Relaxed point defects in CsZn4Ga3Al2Se9Te3 (P1)

Each is one defect in a periodic cell, named by the atoms that it adds and removes. Nearby atoms may have rearranged, and its site needn't be the most stable one. Unless it was free, the lattice is the bulk crystal's, which may come from another functional.

Te in place of one Al atom (Al5Cs3Ga9Se27Te10Zn12, charge +2, atomic moments summing to 0.7 μB), relaxed in r2SCAN+rVV10:
66
Lattice="-6.2228 3.6155 -7.6853 -5.4172 4.8501 7.6884 8.8761 12.0902 -7.6797" pbc="T T T"
Se 1.56 16.639 -12.061
Ga 1.703 12.551 -11.921
Zn -0.008 17.463 -10.29
Se 2.561 13.739 -9.977
Se -0.931 15.403 -9.395
Al 4.388 12.416 -9.206
Se -1.82 8.843 -8.897
Se 3.534 10.451 -8.234
Ga -0.061 7.507 -8.007
Ga -2.802 15.947 -7.992
Cs -0.017 12.047 -7.742
Zn -3.566 9.324 -7.248
Te 5.465 13.612 -7.112
Te -3.486 13.613 -7.046
Te -4.506 6.833 -6.714
Te 1.628 15.318 -6.69
Te 0.939 8.842 -5.964
Te -1.767 17.296 -5.965
Ga 3.484 14.092 -5.385
Ga -2.64 5.612 -5.257
Se -2.665 10.445 -5.306
Ga -5.399 14.137 -5.297
Se 6.271 10.42 -5.191
Se -3.613 3.471 -4.891
Se -6.367 11.998 -4.836
Se 2.565 11.962 -4.828
Al 2.67 7.285 -4.684
Al -0.042 15.701 -4.72
Te -6.342 7.084 -4.606
Se 1.763 5.143 -4.256
Ga -1.042 9.017 -4.274
Se -0.961 13.588 -4.209
Zn -4.501 10.933 -3.751
Zn 4.296 10.752 -3.668
Se 4.388 15.291 -3.491
Se -1.881 6.914 -3.399
Se -4.58 15.33 -3.363
Zn -5.289 3.746 -3.12
Zn -8.048 12.434 -3.123
Zn 0.885 12.422 -3.096
Se 0.887 16.991 -2.93
Se 3.544 8.527 -2.843
Se -5.225 8.74 -2.756
Zn 0.061 5.557 -2.57
Zn -2.622 14.034 -2.499
Se -9.055 10.203 -2.407
Se -0.174 10.239 -2.337
Se -0.843 3.372 -1.838
Se -3.586 11.886 -1.716
Al -7.29 8.873 -1.496
Al 1.6 8.88 -1.48
Se -4.471 5.255 -1.363
Se 1.795 13.766 -1.267
Se -8.055 6.758 -0.765
Se 0.747 6.84 -0.603
Ga -2.786 3.803 -0.524
Cs 3.534 16.849 -0.222
Cs -2.633 8.592 -0.045
Zn -6.2 5.553 0.367
Zn 0.065 14.158 0.388
Te -6.189 9.999 0.624
Te -0.985 11.838 1.098
Te -1.8 5.253 1.562
Se -5.321 6.781 2.298
Ga -3.764 5.341 3.373
Zn -7.211 7.114 3.88

Cs in place of one Se atom (Al6Cs4Ga9Se26Te9Zn12, charge +1), loosely relaxed in r2SCAN+rVV10:
66
Lattice="-6.2228 3.6155 -7.6853 -5.4172 4.8501 7.6884 8.8761 12.0902 -7.6797" pbc="T T T"
Se 0.362 13.75 -12.661
Ga 2.063 12.124 -11.529
Zn -0.077 17.716 -10.268
Cs 2.319 15.026 -9.916
Al 4.016 12.041 -9.539
Se -0.95 15.522 -9.477
Se -1.713 8.799 -8.973
Se 3.586 10.198 -8.155
Ga -2.788 15.925 -7.985
Cs 0.006 11.923 -7.719
Te 5.171 13.534 -7.398
Zn -3.485 9.226 -7.341
Te -3.426 13.547 -7.097
Te -4.573 6.908 -6.768
Te 1.638 15.288 -6.582
Te 0.987 8.717 -5.993
Te -1.747 17.215 -5.934
Ga -2.651 5.702 -5.479
Se -2.626 10.379 -5.358
Ga 3.538 14.016 -5.376
Ga -5.361 13.942 -5.314
Al -6.345 7.503 -4.932
Se -6.341 11.814 -4.851
Se -3.751 3.675 -4.765
Se 2.658 11.877 -4.81
Al 2.726 7.171 -4.688
Al -0.071 15.628 -4.703
Se -7.216 5.392 -4.365
Ga -1.001 8.969 -4.322
Se 1.784 5.05 -4.247
Se -0.903 13.485 -4.191
Zn -4.48 10.719 -3.772
Zn 4.504 10.655 -3.767
Zn -1.973 2.33 -3.718
Se -1.846 6.849 -3.504
Se 4.244 15.346 -3.484
Zn -4.918 5.337 -3.395
Se -4.548 14.977 -3.318
Zn -8.015 12.322 -3.13
Zn 0.976 12.361 -3.079
Se -5.392 8.49 -2.99
Se 3.609 8.474 -2.889
Se 0.756 16.98 -2.929
Zn 0.068 5.504 -2.577
Se -9.112 10.158 -2.385
Se -0.106 10.175 -2.385
Zn -2.571 13.753 -2.423
Se -0.949 3.384 -1.78
Se -3.551 11.633 -1.728
Al -7.324 8.804 -1.562
Al 1.663 8.811 -1.534
Se 1.777 13.724 -1.206
Se -4.445 5.529 -1.082
Se -8.202 6.823 -0.599
Se 0.802 6.797 -0.639
Ga -2.856 3.835 -0.423
Ga -5.439 12.248 -0.378
Cs -2.595 8.534 -0.128
Cs 3.367 16.901 -0.036
Zn -6.355 5.633 0.51
Te -6.159 9.908 0.548
Zn 0.202 13.997 0.651
Te -0.94 11.668 1.101
Te -1.928 5.299 1.574
Se -5.496 6.836 2.428
Ga -3.846 5.379 3.373

Cs in place of one Se atom (Al6Cs4Ga9Se26Te9Zn12, charge +3), relaxed in r2SCAN+rVV10:
66
Lattice="-6.2228 3.6155 -7.6853 -5.4172 4.8501 7.6884 8.8761 12.0902 -7.6797" pbc="T T T"
Ga 1.686 12.578 -11.978
Se 2.602 13.765 -9.995
Zn -0.711 17.674 -9.672
Se -0.968 15.357 -9.417
Al 4.389 12.369 -9.164
Se -1.666 8.896 -9.051
Se 3.525 10.422 -8.196
Ga -0.074 7.471 -7.989
Ga -2.873 15.794 -7.961
Cs -0.02 12.016 -7.782
Zn -3.566 9.078 -7.666
Te 5.496 13.627 -7.071
Te -3.544 13.467 -7.049
Te -4.619 6.745 -6.751
Te 1.603 15.256 -6.697
Te -1.787 17.22 -6.007
Te 0.83 8.841 -5.943
Ga -2.695 5.613 -5.381
Ga 3.461 14.033 -5.396
Se -3.092 10.095 -5.312
Se 6.325 10.475 -5.256
Ga -5.41 14.14 -5.284
Al -5.222 8.711 -5.162
Se -3.648 3.425 -4.956
Se 2.547 11.919 -4.83
Se -6.341 11.972 -4.793
Al 2.627 7.263 -4.711
Al -0.09 15.62 -4.736
Se 1.743 5.104 -4.302
Ga -1.171 8.879 -4.271
Cs -7.112 5.359 -4.215
Se -1.013 13.505 -4.233
Zn 4.339 10.702 -3.775
Se 4.309 15.39 -3.56
Se -1.959 6.775 -3.419
Zn -4.651 10.981 -3.411
Se -4.549 15.357 -3.383
Zn -8.088 12.412 -3.142
Zn 0.842 12.361 -3.111
Se 0.836 16.933 -2.953
Se 3.52 8.517 -2.884
Zn -4.665 3.406 -2.818
Se -5.307 8.58 -2.8
Zn 0.012 5.464 -2.653
Zn -2.617 14.05 -2.495
Se -9.106 10.22 -2.369
Se -0.267 10.176 -2.389
Se -0.869 3.3 -1.877
Al 1.549 8.841 -1.551
Se -3.507 11.92 -1.602
Al -7.333 8.876 -1.547
Se -4.389 5.209 -1.284
Se 1.756 13.648 -1.243
Se -8.037 6.779 -0.661
Se 0.735 6.762 -0.705
Ga -2.604 3.877 -0.344
Cs 3.44 16.824 -0.289
Cs -2.682 8.524 -0.085
Zn -6.171 5.449 0.411
Zn 0.046 14.09 0.468
Te -6.18 9.951 0.581
Te -1.022 11.763 1.084
Te -1.618 5.337 1.643
Se -5.311 6.75 2.279
Ga -3.626 5.417 3.34
Zn -7.211 7.033 3.826

Cs in place of one Se atom (Al6Cs4Ga9Se26Te9Zn12, charge -1), loosely relaxed in r2SCAN+rVV10:
66
Lattice="-6.2228 3.6155 -7.6853 -5.4172 4.8501 7.6884 8.8761 12.0902 -7.6797" pbc="T T T"
Se 0.262 13.754 -12.694
Ga 1.986 12.263 -11.497
Zn -0.199 17.733 -10.412
Cs 2.434 15.399 -10.169
Al 3.931 12.225 -9.531
Se -0.984 15.522 -9.454
Se -1.738 8.814 -8.939
Se 3.521 10.283 -8.22
Ga -2.823 15.932 -7.98
Cs -0.04 11.967 -7.733
Te 5.116 13.531 -7.409
Zn -3.542 9.143 -7.287
Te -3.5 13.565 -7.085
Te -4.571 6.814 -6.794
Te 1.615 15.297 -6.677
Te 0.92 8.754 -5.978
Te -1.801 17.232 -5.93
Ga -2.671 5.601 -5.544
Ga 3.52 14.086 -5.374
Se -2.698 10.382 -5.34
Ga -5.435 14.027 -5.306
Se -3.647 3.554 -4.78
Se -7.859 5.26 -4.754
Se -6.399 11.909 -4.847
Se 2.621 11.93 -4.812
Al -0.074 15.653 -4.753
Al 2.654 7.207 -4.678
Al -6.107 6.861 -4.564
Ga -1.091 8.96 -4.308
Se 1.754 5.08 -4.216
Se -0.939 13.513 -4.226
Zn 4.453 10.712 -3.752
Zn -4.58 10.769 -3.739
Se -1.873 6.805 -3.523
Se 4.092 15.457 -3.468
Zn -4.435 5.656 -3.288
Se -4.581 15.057 -3.327
Zn -8.064 12.327 -3.084
Zn 0.922 12.376 -3.099
Se 3.553 8.507 -2.886
Se -5.413 8.642 -2.921
Se 0.682 16.988 -2.94
Zn 0.021 5.461 -2.54
Zn -2.611 13.806 -2.458
Se -9.149 10.169 -2.371
Se -0.162 10.177 -2.382
Se -0.918 3.331 -1.759
Se -3.552 11.691 -1.731
Al -7.319 8.848 -1.57
Al 1.608 8.812 -1.524
Se 1.724 13.719 -1.214
Se -4.273 5.451 -0.88
Se -8.137 6.771 -0.738
Se 0.789 6.788 -0.631
Ga -5.457 12.243 -0.374
Ga -2.689 3.822 -0.207
Cs -2.601 8.429 -0.036
Cs 3.385 16.9 -0.011
Zn -6.296 5.651 0.492
Te -6.113 9.895 0.542
Zn 0.106 14.043 0.607
Te -1.035 11.714 1.087
Te -1.627 5.132 1.775
Se -5.405 6.82 2.416
Ga -3.708 5.357 3.309
Zn -7.306 7.142 3.938

Cs in place of one Se atom (Al6Cs4Ga9Se26Te9Zn12, charge -3), loosely relaxed in r2SCAN+rVV10:
66
Lattice="-6.2228 3.6155 -7.6853 -5.4172 4.8501 7.6884 8.8761 12.0902 -7.6797" pbc="T T T"
Cs 2.643 15.649 -15.252
Ga 1.876 12.487 -11.483
Zn -0.061 17.676 -10.33
Al 4.212 11.973 -9.799
Cs 2.317 15.088 -9.664
Se -1.036 15.499 -9.592
Se -1.747 8.813 -8.942
Se 3.456 10.265 -8.266
Ga -2.803 15.899 -7.988
Cs 0.055 11.984 -7.834
Te 5.109 13.612 -7.483
Zn -3.425 8.966 -7.15
Te -3.42 13.512 -7.093
Te -4.303 6.603 -6.362
Te 1.456 15.52 -6.369
Te 0.911 8.719 -6.013
Te -1.888 17.245 -6
Ga 3.455 14.141 -5.498
Se 6.32 10.402 -5.354
Se -2.588 10.356 -5.312
Ga -5.396 13.975 -5.342
Al -6.348 7.373 -5.026
Se -6.403 11.853 -4.857
Se 2.539 11.995 -4.937
Ga -1.845 4.773 -4.73
Al 2.697 7.222 -4.735
Se -4.033 3.025 -4.407
Se -7.208 5.285 -4.379
Al -0.307 15.858 -4.353
Se -0.898 13.515 -4.261
Se 1.725 5.138 -4.184
Ga -1.011 8.927 -4.201
Zn 4.414 10.781 -3.98
Zn -4.519 10.731 -3.807
Zn -4.701 5.236 -3.739
Se 4.309 15.338 -3.56
Se -4.563 15.06 -3.439
Se -1.861 7.042 -3.108
Se -5.482 8.533 -3.14
Zn -8.063 12.367 -3.118
Zn 0.945 12.403 -3.129
Se 3.611 8.546 -2.975
Se 1.262 16.789 -2.672
Zn -2.609 13.848 -2.576
Zn 0.032 5.623 -2.435
Se -9.167 10.19 -2.424
Se 0.007 10.186 -2.353
Se -3.518 11.701 -1.822
Se -0.903 3.423 -1.712
Al -7.329 8.848 -1.669
Al 1.726 8.751 -1.504
Se -4.458 5.606 -1.241
Se 1.754 13.671 -1.245
Se -8.205 6.859 -0.692
Ga -2.921 3.894 -0.51
Se 0.966 6.735 -0.491
Ga -5.428 12.229 -0.473
Cs -2.635 8.564 -0.02
Te -6.122 9.91 0.319
Zn -6.328 5.716 0.454
Zn 0.019 14.109 0.452
Te -0.984 11.698 1.056
Te -1.909 5.284 1.512
Se -5.462 6.876 2.41
Ga -3.821 5.393 3.311
Zn -7.354 6.948 4.128

Cs in place of one Se atom (Al6Cs4Ga9Se26Te9Zn12, charge +2, atomic moments summing to 0.5 μB), loosely relaxed in r2SCAN+rVV10:
66
Lattice="-6.2228 3.6155 -7.6853 -5.4172 4.8501 7.6884 8.8761 12.0902 -7.6797" pbc="T T T"
Ga 1.68 12.568 -11.983
Se 2.56 13.742 -9.988
Zn -0.748 17.697 -9.695
Se -0.972 15.374 -9.416
Al 4.358 12.352 -9.159
Se -1.63 8.868 -9.03
Se 3.51 10.402 -8.195
Ga -0.037 7.435 -7.984
Ga -2.876 15.79 -7.95
Cs -0.023 11.977 -7.731
Zn -3.479 9.088 -7.559
Te 5.436 13.628 -7.098
Te -3.5 13.46 -7.031
Te -4.604 6.792 -6.725
Te 1.574 15.256 -6.688
Te -1.782 17.233 -6.009
Te 0.925 8.8 -5.94
Ga -2.701 5.662 -5.386
Ga 3.438 14.031 -5.388
Al -5.258 8.925 -5.267
Se -2.85 10.173 -5.294
Ga -5.394 14.114 -5.274
Se 6.327 10.483 -5.248
Se -3.693 3.467 -4.965
Se 2.533 11.912 -4.818
Se -6.289 11.955 -4.78
Al 2.662 7.216 -4.693
Al -0.102 15.625 -4.719
Se 1.767 5.067 -4.285
Ga -1.068 8.903 -4.26
Cs -7.127 5.378 -4.246
Se -0.991 13.499 -4.212
Zn 4.336 10.702 -3.769
Zn -4.535 10.928 -3.466
Se 4.227 15.39 -3.541
Se -1.9 6.795 -3.424
Se -4.548 15.355 -3.379
Zn 0.856 12.349 -3.071
Zn -8.048 12.389 -3.136
Zn -4.744 3.397 -2.85
Se 3.564 8.507 -2.886
Se -5.278 8.56 -2.853
Se 0.807 16.952 -2.943
Zn 0.035 5.453 -2.628
Zn -2.623 14.037 -2.497
Se -9.115 10.207 -2.419
Se -0.189 10.16 -2.344
Se -0.945 3.318 -1.865
Al -7.299 8.889 -1.621
Se -3.476 11.902 -1.613
Al 1.603 8.803 -1.526
Se -4.51 5.222 -1.35
Se 1.76 13.663 -1.217
Se 0.797 6.738 -0.688
Se -8.076 6.81 -0.703
Ga -2.735 3.909 -0.378
Cs 3.457 16.872 -0.247
Cs -2.666 8.469 -0.087
Zn -6.241 5.477 0.393
Zn 0.036 14.086 0.488
Te -6.191 9.927 0.564
Te -1 11.747 1.094
Te -1.763 5.216 1.639
Se -5.414 6.772 2.277
Ga -3.725 5.419 3.292
Zn -7.273 7.072 3.828

Cs in place of one Se atom (Al6Cs4Ga9Se26Te9Zn12, charge -2, atomic moments summing to 0.5 μB), loosely relaxed in r2SCAN+rVV10:
66
Lattice="-6.2228 3.6155 -7.6853 -5.4172 4.8501 7.6884 8.8761 12.0902 -7.6797" pbc="T T T"
Ga 1.785 12.447 -11.418
Zn -0.178 17.719 -10.388
Cs 2.474 15.378 -10.083
Al 3.951 12.283 -9.511
Se -0.994 15.504 -9.503
Se -1.741 8.809 -8.941
Se 3.457 10.285 -8.269
Ga -2.802 15.932 -7.975
Cs 0.013 11.996 -7.825
Zn -3.538 9.123 -7.289
Te 5.171 13.537 -7.332
Te -3.49 13.548 -7.104
Te -4.568 6.794 -6.779
Te 1.594 15.329 -6.649
Te 0.933 8.755 -5.995
Te -1.879 17.211 -5.873
Ga -2.675 5.575 -5.52
Ga 3.515 14.102 -5.378
Se -2.688 10.357 -5.342
Ga -5.435 14.003 -5.328
Se 6.314 10.246 -5.241
Se -6.405 11.875 -4.865
Se -3.617 3.518 -4.753
Se 2.553 11.965 -4.848
Se -7.776 5.259 -4.682
Al 2.681 7.2 -4.709
Al -0.104 15.692 -4.707
Al -6.041 6.85 -4.514
Ga -1.063 8.95 -4.311
Se 1.763 5.082 -4.211
Se -0.949 13.523 -4.232
Zn 4.42 10.761 -3.857
Zn -4.576 10.765 -3.751
Se -1.851 6.798 -3.518
Se 4.122 15.447 -3.458
Se -4.611 15.055 -3.39
Zn -4.373 5.632 -3.25
Zn -8.047 12.32 -3.095
Zn 0.902 12.384 -3.101
Se 3.562 8.53 -2.936
Se -5.399 8.641 -2.891
Se 0.773 16.934 -2.882
Zn 0.03 5.449 -2.53
Zn -2.661 13.842 -2.514
Se -9.142 10.171 -2.362
Se -0.152 10.16 -2.383
Se -0.913 3.33 -1.74
Se -3.557 11.697 -1.749
Al -7.319 8.846 -1.556
Al 1.637 8.804 -1.545
Se 1.723 13.688 -1.227
Se -4.252 5.458 -0.832
Se -8.135 6.779 -0.71
Se 0.804 6.786 -0.633
Ga -5.452 12.242 -0.382
Ga -2.682 3.8 -0.169
Cs -2.586 8.424 -0.028
Cs 3.365 16.857 0.03
Zn -6.294 5.659 0.524
Zn -0.01 14.063 0.489
Te -6.11 9.894 0.552
Te -1.036 11.672 1.047
Te -1.601 5.121 1.795
Se -5.385 6.823 2.445
Ga -3.687 5.346 3.315
Zn -7.295 7.077 3.979

Cs in place of one Te atom (Al6Cs4Ga9Se27Te8Zn12, charge +1), loosely relaxed in r2SCAN+rVV10:
66
Lattice="-6.2228 3.6155 -7.6853 -5.4172 4.8501 7.6884 8.8761 12.0902 -7.6797" pbc="T T T"
Ga 1.673 12.521 -11.992
Zn 0.049 17.592 -10.205
Se 2.526 13.669 -9.998
Se -0.865 15.432 -9.453
Al 4.372 12.379 -9.198
Se -1.673 8.956 -9.054
Se 3.541 10.369 -8.275
Ga -0.137 7.434 -7.963
Ga -2.736 15.929 -8.049
Cs 0.111 12.091 -7.767
Cs -4.544 7.2 -7.688
Zn -3.196 10.091 -7.581
Te 5.491 13.536 -7.088
Te -3.463 13.582 -7.112
Te 1.675 15.315 -6.652
Te 0.927 8.838 -5.982
Te -1.747 17.249 -5.979
Ga 3.542 14.083 -5.356
Se -2.782 10.279 -5.25
Se 6.302 10.368 -5.317
Ga -5.395 14.078 -5.335
Se -6.353 11.932 -4.872
Se -3.677 3.508 -4.806
Se 2.605 11.953 -4.842
Ga -3.469 5.922 -4.723
Al 2.673 7.265 -4.728
Al -0.039 15.663 -4.714
Al -5.91 6.985 -4.351
Se 1.737 5.135 -4.267
Ga -1.026 8.973 -4.271
Se -7.105 4.974 -4.155
Se -0.971 13.548 -4.232
Zn 4.425 10.773 -3.765
Zn -4.647 10.749 -3.651
Se 4.394 15.317 -3.463
Se -4.567 15.286 -3.429
Se -1.869 6.993 -3.205
Zn -8.037 12.429 -3.203
Zn 0.915 12.425 -3.137
Zn -5.327 3.707 -3.01
Se 3.539 8.572 -2.92
Se 0.874 16.978 -2.936
Zn 0.001 5.551 -2.639
Se -5.346 8.575 -2.643
Se -9.009 10.147 -2.511
Zn -2.667 13.939 -2.512
Se -0.207 10.298 -2.382
Se -0.93 3.367 -1.928
Se -3.667 11.805 -1.698
Al 1.585 8.975 -1.585
Al -7.335 8.878 -1.35
Se 1.786 13.708 -1.257
Se -4.394 5.162 -1.244
Se 0.79 6.92 -0.679
Se -8.118 6.788 -0.569
Ga -2.673 3.789 -0.33
Cs 3.488 16.799 -0.121
Cs -2.823 8.44 0.066
Zn -6.184 5.57 0.383
Zn 0.026 14.014 0.427
Te -6.666 10.211 0.841
Te -1.037 11.684 1.037
Te -1.433 4.961 1.743
Se -5.244 6.736 2.305
Ga -3.602 5.252 3.264
Zn -7.223 7.081 3.784

Cs in place of one Te atom (Al6Cs4Ga9Se27Te8Zn12, charge +3), loosely relaxed in r2SCAN+rVV10:
66
Lattice="-6.2228 3.6155 -7.6853 -5.4172 4.8501 7.6884 8.8761 12.0902 -7.6797" pbc="T T T"
Ga 1.588 12.557 -12.032
Zn 0.126 17.475 -10.128
Se 2.524 13.706 -10.044
Se -0.906 15.398 -9.469
Al 4.379 12.405 -9.247
Se -1.799 8.859 -8.888
Se 3.53 10.462 -8.274
Ga -0.031 7.516 -8.053
Ga -2.782 15.938 -8.064
Cs -0.026 12.03 -7.8
Zn -3.523 9.169 -7.187
Te 5.463 13.798 -7.182
Te -3.471 13.606 -7.085
Te 1.608 15.328 -6.733
Te -4.531 6.812 -6.39
Te 0.949 8.844 -5.998
Te -1.799 17.271 -5.982
Ga -2.511 5.582 -5.352
Ga -5.421 14.146 -5.384
Ga 3.434 14.113 -5.409
Se -2.637 10.458 -5.33
Se 6.267 10.474 -5.34
Se -3.559 3.46 -4.851
Se 2.584 11.967 -4.891
Se -6.362 11.988 -4.837
Al 2.692 7.293 -4.739
Al -0.079 15.691 -4.75
Se 1.769 5.149 -4.295
Ga -1.013 9.05 -4.298
Se -7.122 5.169 -4.235
Se -0.951 13.573 -4.241
Al -5.276 6.61 -3.818
Zn 4.366 10.741 -3.787
Zn -4.44 10.967 -3.78
Se -1.839 6.904 -3.451
Se 4.428 15.234 -3.479
Se -4.613 15.323 -3.437
Zn -5.464 3.632 -3.306
Zn 0.917 12.43 -3.128
Zn -8.015 12.549 -3.142
Se 0.906 16.968 -2.951
Se 3.563 8.533 -2.901
Se -5.435 8.747 -2.881
Zn 0.123 5.634 -2.6
Zn -2.637 14.066 -2.557
Se -0.121 10.233 -2.365
Se -9.089 10.262 -2.357
Se -0.832 3.422 -1.854
Se -3.558 11.914 -1.756
Se -4.602 5.386 -1.496
Al -7.347 8.849 -1.455
Al 1.636 8.849 -1.506
Se 1.787 13.757 -1.283
Ga -3.046 3.656 -1.175
Se -8.187 6.832 -0.58
Se 0.805 6.791 -0.582
Cs -2.642 8.608 -0.208
Cs 3.453 16.893 0.005
Zn -6.341 5.59 0.417
Zn 0.032 14.093 0.393
Te -6.094 9.968 0.577
Te -1.037 11.767 1.002
Cs -1.381 5.233 1.756
Se -5.249 6.807 2.263
Ga -4.229 5.418 3.832
Zn -7.193 7.06 3.848

Cs in place of one Te atom (Al6Cs4Ga9Se27Te8Zn12, charge -1), loosely relaxed in r2SCAN+rVV10:
66
Lattice="-6.2228 3.6155 -7.6853 -5.4172 4.8501 7.6884 8.8761 12.0902 -7.6797" pbc="T T T"
Ga 1.569 12.621 -12.07
Zn -0.165 17.674 -10.387
Se 2.402 13.766 -10.101
Se -0.951 15.467 -9.522
Al 4.301 12.556 -9.198
Se -1.752 8.869 -8.854
Se 3.445 10.536 -8.272
Ga -2.814 15.968 -8.113
Ga -0.071 7.445 -7.976
Cs -0.026 12.032 -7.764
Te 5.347 13.886 -7.219
Zn -3.465 9.083 -7.14
Te -3.467 13.616 -7.106
Te 1.537 15.328 -6.729
Te -4.471 6.766 -6.294
Te -1.842 17.307 -6.045
Te 0.933 8.785 -5.932
Se 6.196 10.479 -5.376
Ga 3.431 14.075 -5.405
Ga -5.371 14.207 -5.368
Se -2.611 10.392 -5.252
Ga -2.517 5.48 -5.247
Se -3.644 3.4 -4.909
Se 2.468 11.92 -4.901
Al -0.116 15.717 -4.763
Al 2.678 7.215 -4.691
Se -6.232 12.121 -4.667
Se -7.263 5.321 -4.379
Se 1.84 5.069 -4.246
Ga -1.033 8.912 -4.218
Se -1.022 13.59 -4.216
Zn 4.303 10.788 -3.801
Al -5.36 6.564 -3.647
Zn -4.389 10.9 -3.644
Zn -5.564 3.698 -3.393
Se 4.062 15.263 -3.45
Se -4.611 15.394 -3.441
Se -1.77 6.782 -3.337
Zn 0.848 12.391 -3.137
Zn -8.052 12.343 -2.977
Se 3.563 8.538 -2.906
Se 0.75 16.989 -2.946
Se -5.188 8.717 -2.612
Se -8.998 10.141 -2.596
Zn 0.15 5.344 -2.532
Zn -2.679 14.094 -2.511
Se -0.161 10.156 -2.307
Se -0.865 3.284 -1.878
Se -4.797 5.257 -1.667
Se -3.535 11.941 -1.656
Al 1.639 8.803 -1.497
Al -7.351 8.915 -1.499
Se 1.665 13.72 -1.272
Se -8.299 6.881 -0.751
Se 0.904 6.726 -0.618
Ga -2.643 4.447 -0.324
Cs -2.695 8.26 0.075
Zn -6.438 5.67 0.236
Zn -0.091 14.106 0.388
Te -6.1 9.929 0.64
Te -1.064 11.723 1.024
Cs -0.686 5.512 2.107
Se -5.497 6.752 2.16
Ga -3.76 4.968 2.685
Zn -7.196 7.07 3.851
Cs -5.44 4.96 7.432

Cs in place of one Te atom (Al6Cs4Ga9Se27Te8Zn12, charge -3), loosely relaxed in r2SCAN+rVV10:
66
Lattice="-6.2228 3.6155 -7.6853 -5.4172 4.8501 7.6884 8.8761 12.0902 -7.6797" pbc="T T T"
Ga 1.653 12.579 -11.975
Zn 0.024 17.709 -10.207
Se 2.486 13.79 -10.021
Se -0.921 15.512 -9.478
Al 4.269 12.434 -9.184
Se -1.735 9.078 -8.965
Se 3.482 10.403 -8.267
Ga -0.836 6.992 -8.04
Ga -2.768 15.948 -8.011
Cs 0.027 11.941 -7.68
Zn -3.433 9.192 -7.251
Te 5.399 13.621 -7.097
Te -3.431 13.606 -7.049
Te -4.612 6.937 -6.687
Te 1.571 15.32 -6.656
Ga -2.314 5.477 -6.229
Te 0.97 8.684 -6.014
Te -1.768 17.334 -5.986
Se -2.591 10.38 -5.274
Se 6.256 10.393 -5.33
Ga -5.413 14.067 -5.292
Ga 3.475 14.146 -5.335
Se -3.753 3.551 -4.859
Se 2.564 11.987 -4.855
Se -6.327 11.933 -4.783
Al -0.092 15.725 -4.684
Al -6.156 7.269 -4.645
Al 2.673 7.344 -4.638
Ga -0.964 8.869 -4.308
Se -7.179 5.157 -4.225
Se -0.958 13.592 -4.176
Se 1.858 5.242 -3.937
Zn -2.03 2.395 -3.751
Zn 4.37 10.8 -3.761
Zn -4.463 10.696 -3.677
Se -1.878 6.812 -3.592
Se -4.546 15.321 -3.419
Se 4.294 15.375 -3.442
Zn -5.308 3.978 -3.134
Zn 0.922 12.433 -3.098
Zn -7.952 12.412 -2.988
Se 3.697 8.593 -2.86
Se 0.785 17.018 -2.878
Se -5.478 8.595 -2.811
Zn -0.07 5.636 -2.513
Zn -2.707 13.848 -2.459
Se -0.021 10.235 -2.396
Se -9.222 10.281 -2.445
Se -0.957 3.408 -1.798
Se -3.723 11.826 -1.7
Al 1.732 8.88 -1.521
Se -4.517 5.29 -1.212
Al -7.376 9.275 -1.206
Se 1.758 13.748 -1.217
Se -8.178 6.932 -0.642
Se 0.942 6.862 -0.599
Cs -2.022 8.13 -0.564
Ga -2.791 3.898 -0.349
Cs -11.561 8.524 -0.064
Zn -6.387 5.628 0.347
Zn -0.049 14.005 0.432
Cs -4.691 9.491 0.821
Te -1.072 11.651 1.076
Te -1.774 5.18 1.73
Se -5.583 6.691 2.386
Ga -3.805 5.42 3.358

Cs in place of one Te atom (Al6Cs4Ga9Se27Te8Zn12, charge +2, atomic moments summing to 0.6 μB), loosely relaxed in r2SCAN+rVV10:
66
Lattice="-6.2228 3.6155 -7.6853 -5.4172 4.8501 7.6884 8.8761 12.0902 -7.6797" pbc="T T T"
Ga 1.571 12.483 -12.022
Zn 3.551 15.5 -11.054
Zn 0.17 17.455 -10.093
Se 2.483 13.604 -10.034
Se -0.91 15.388 -9.447
Al 4.396 12.402 -9.201
Se -1.811 8.838 -8.861
Se 3.552 10.421 -8.282
Ga -0.021 7.502 -8.06
Ga -2.78 15.928 -8.044
Cs -0.01 12.048 -7.764
Cs 8.815 12.087 -7.647
Te 5.435 13.876 -7.226
Zn -3.531 9.131 -7.132
Te -3.467 13.588 -7.074
Te 1.656 15.398 -6.724
Te -4.568 6.831 -6.241
Te 0.975 8.843 -6.014
Te -1.81 17.266 -5.968
Ga -2.492 5.608 -5.37
Ga -5.439 14.081 -5.372
Ga 3.501 14.142 -5.434
Se 6.284 10.446 -5.316
Se -2.63 10.462 -5.304
Se -3.461 3.43 -4.978
Se 2.607 12.006 -4.883
Se -6.396 11.944 -4.832
Al 2.702 7.294 -4.723
Al -0.041 15.722 -4.748
Se 1.779 5.157 -4.29
Ga -0.987 9.046 -4.31
Se -0.913 13.589 -4.254
Se -7.001 5.022 -4.102
Zn 4.375 10.759 -3.785
Zn -4.472 10.892 -3.764
Al -5.289 6.59 -3.579
Se -1.771 6.906 -3.465
Se 4.516 15.254 -3.495
Se -4.623 15.251 -3.426
Se -5.881 8.827 -3.196
Zn 0.943 12.442 -3.126
Zn -8.045 12.506 -3.114
Se 3.59 8.54 -2.898
Se 0.912 16.986 -2.941
Zn 0.12 5.56 -2.575
Zn -2.612 14.032 -2.567
Se -0.083 10.227 -2.377
Se -9.247 10.361 -2.173
Se -0.985 3.466 -1.843
Se -3.557 11.878 -1.774
Ga -3.41 3.61 -1.609
Al 1.661 8.832 -1.503
Al -7.458 8.906 -1.434
Se -4.413 5.862 -1.33
Se 1.811 13.764 -1.277
Se -8.215 6.848 -0.554
Se 0.839 6.779 -0.585
Cs -2.554 8.697 -0.178
Zn -6.254 5.666 0.337
Zn 0.059 14.102 0.401
Te -6.075 9.959 0.547
Te -1.01 11.787 1.03
Cs -1.579 5.084 1.415
Se -5.18 6.809 2.287
Zn -7.108 7.074 3.845
Ga -4.184 5.459 3.895
